Relaxed structures from a DFT study of HNMe2 adsorbed on bare TiN(111), ending in Ti

They can include metastable forms and reference structures, such as a clean host or a free molecule. Learned potentials proposed many of the starting structures, and made any amorphous part.

A slab (C2H7N37O12Ti48), relaxed in vdW-DF2 with the first 48 atoms held:
106
Lattice="10.6041 0 0 -5.3021 9.1834 0 0 0 29.7192" pbc="T T F"
O 1.768 0 5.124
O 7.069 0 5.124
O -0.883 1.531 5.124
O 4.418 1.531 5.124
O 1.768 3.061 5.124
O 7.069 3.061 5.124
O -0.883 4.592 5.124
O 4.418 4.592 5.124
O -3.535 6.122 5.124
O 1.768 6.122 5.124
O -0.883 7.653 5.124
O 4.418 7.653 5.124
Ti 3.534 0 6.098
Ti 8.837 0 6.098
Ti 0.883 1.531 6.098
Ti 6.186 1.531 6.098
Ti -1.768 3.061 6.098
Ti 3.534 3.061 6.098
Ti 0.883 4.592 6.098
Ti 6.186 4.592 6.098
Ti -1.768 6.122 6.098
Ti 3.534 6.122 6.098
Ti -4.418 7.653 6.098
Ti 0.883 7.653 6.098
N 0 0 7.348
N 5.302 0 7.348
N 2.651 1.531 7.348
N 7.953 1.531 7.348
N 0 3.061 7.348
N 5.302 3.061 7.348
N -2.651 4.592 7.348
N 2.651 4.592 7.348
N 0 6.122 7.348
N 5.302 6.122 7.348
N -2.651 7.653 7.348
N 2.651 7.653 7.348
Ti 1.768 0 8.597
Ti 7.069 0 8.597
Ti -0.883 1.531 8.597
Ti 4.418 1.531 8.597
Ti 1.768 3.061 8.597
Ti 7.069 3.061 8.597
Ti -0.883 4.592 8.597
Ti 4.418 4.592 8.597
Ti -3.535 6.122 8.597
Ti 1.768 6.122 8.597
Ti -0.883 7.653 8.597
Ti 4.418 7.653 8.597
N 8.841 0.007 9.864
N 0.887 1.53 9.861
N 6.192 1.54 9.862
N -1.767 3.068 9.867
N 3.533 3.062 9.859
N 0.876 4.593 9.861
N 6.19 4.595 9.867
N -1.767 6.122 9.866
N 3.534 6.127 9.858
N -4.412 7.649 9.863
N 0.885 7.657 9.862
N -1.764 9.182 9.865
Ti 5.313 0.014 11.127
Ti 2.651 1.524 11.142
Ti 7.965 1.537 11.134
Ti -0.006 3.05 11.127
Ti 5.293 3.075 11.13
Ti -2.65 4.593 11.136
Ti 2.633 4.593 11.11
Ti -0.002 6.131 11.126
Ti 5.293 6.12 11.133
Ti -2.639 7.65 11.12
Ti 2.647 7.659 11.137
Ti -5.284 9.167 11.125
N 7.085 0.024 12.386
N -0.88 1.533 12.403
N 4.428 1.547 12.386
N 1.775 3.06 12.382
N 7.063 3.063 12.388
N -0.877 4.589 12.37
N 4.397 4.596 12.372
N 1.776 6.132 12.385
N 7.061 6.12 12.394
N -0.873 7.654 12.4
N 4.407 7.655 12.39
N -3.522 9.171 12.387
Ti 8.843 0.014 13.508
Ti 6.182 1.52 13.506
Ti 0.871 1.565 13.505
Ti 3.549 3.074 13.497
Ti 0.89 4.601 13.521
Ti 3.557 6.117 13.495
Ti 0.886 7.644 13.506
Ti -4.41 7.677 13.509
Ti -1.771 9.175 13.515
Ti -1.78 3.138 13.65
Ti 6.23 4.583 13.565
Ti -1.783 6.091 13.659
H 0.075 3.008 14.49
H 0.089 6.198 14.487
H -2.671 7.699 14.535
N 7.506 4.545 15.193
C -1.721 4.628 15.242
H -1.24 4.601 16.221
H 5.702 4.437 16.358
C 6.779 4.498 16.515
H 7.113 3.619 17.072
H 7.012 5.406 17.077
